Relaxed point defects in TmOI (P4/nmm)

Each is one defect in a periodic cell, named by the atoms that it adds and removes. Nearby atoms may have rearranged, and its site needn't be the most stable one. Unless it was free, the lattice is the bulk crystal's, which may come from another functional.

Ca in place of one Tm atom (CaI16O16Tm15, charge -1), loosely relaxed in r2SCAN+rVV10:
48
Lattice="-7.7121 -7.7121 0 7.7121 -7.7121 0 0 -7.7121 9.1966" pbc="T T T"
O -2.899 -12.522 0.003
O -4.809 -10.61 0.003
O -0.969 -10.593 0.001
O 2.901 -10.593 0.002
O -2.881 -8.682 0.001
O 4.812 -8.682 0.001
O -2.881 -4.81 0.004
O -0.971 -2.898 0.002
Tm 0.965 -10.615 1.047
Tm -2.9 -6.747 1.047
Tm 0.966 -6.745 1.039
Tm 4.831 -6.746 1.046
Tm 0.964 -2.878 1.047
Tm -2.889 -10.601 1.062
Tm 4.821 -10.6 1.061
Ca 0.966 -14.458 1.171
I -0.997 -16.411 2.968
I -4.828 -12.55 2.959
I -1.004 -12.501 2.972
I 2.947 -12.498 2.961
I -4.779 -8.713 2.966
I 2.867 -8.658 2.958
I -0.928 -8.645 2.955
I -0.941 -4.843 2.956
I 0.963 -18.325 6.219
I -2.891 -14.461 6.219
I 4.815 -14.464 6.228
I 0.961 -14.449 6.224
I -2.894 -10.602 6.24
I 0.961 -10.604 6.22
I 4.821 -10.591 6.241
I 0.968 -6.741 6.219
Tm -0.967 -16.391 8.135
Tm 2.899 -16.392 8.134
Tm -0.968 -12.523 8.136
Tm 2.902 -12.522 8.134
Tm -0.946 -20.26 8.159
Tm -4.835 -16.369 8.16
Tm -4.833 -12.547 8.161
Tm -0.944 -8.657 8.161
O 0.965 -20.183 9.16
O 0.966 -16.387 9.184
O -4.757 -14.458 9.162
O -0.963 -14.457 9.182
O 2.895 -14.457 9.182
O 6.689 -14.458 9.163
O 0.966 -12.528 9.181
O 0.966 -8.734 9.161

Ca in place of one Tm atom (CaI16O16Tm15, charge +1), loosely relaxed in r2SCAN+rVV10:
48
Lattice="-7.7121 -7.7121 0 7.7121 -7.7121 0 0 -7.7121 9.1966" pbc="T T T"
O 0.972 -8.671 0.011
O 4.804 -8.674 0.003
O -0.96 -6.736 0.01
O 6.688 -6.738 0.02
O -0.961 -2.901 0.006
O 0.971 -1.017 0.021
Tm -2.887 -10.597 1.031
Tm 4.826 -10.597 1.05
Tm 1.054 -10.543 1.101
Tm -2.825 -6.661 1.103
Tm 0.981 -6.73 1.073
Tm 4.799 -6.744 1.073
Tm 0.969 -2.908 1.071
Ca 0.803 -14.617 1.454
I -0.995 -8.676 2.892
I -1.091 -16.476 3.037
I -4.773 -12.501 2.958
I -0.911 -12.47 2.951
I 2.979 -12.468 2.966
I -4.802 -8.679 2.96
I 2.797 -8.659 2.959
I -0.888 -4.864 2.957
I 1.031 -18.374 6.238
I 0.854 -14.518 6.216
I -3.009 -14.444 6.247
I 4.709 -14.414 6.213
I 1.067 -10.668 6.216
I -2.761 -10.523 6.177
I 0.828 -6.814 6.196
I 4.91 -10.558 6.287
Tm -4.632 -12.341 7.863
Tm -1.019 -20.353 8.104
Tm -4.935 -16.434 8.105
Tm 2.902 -16.339 8.118
Tm -0.917 -12.517 8.12
Tm 2.894 -12.528 8.118
Tm -0.964 -16.389 8.176
Tm -0.94 -8.648 8.182
O 1.388 -20.637 9.141
O 2.894 -18.299 9.139
O -5.234 -14.029 9.127
O -2.878 -12.531 9.137
O -0.847 -18.416 9.192
O -2.994 -16.272 9.195
O 2.887 -14.446 9.188
O 0.978 -12.531 9.189
O 4.817 -12.521 9.18
O 2.905 -10.603 9.18
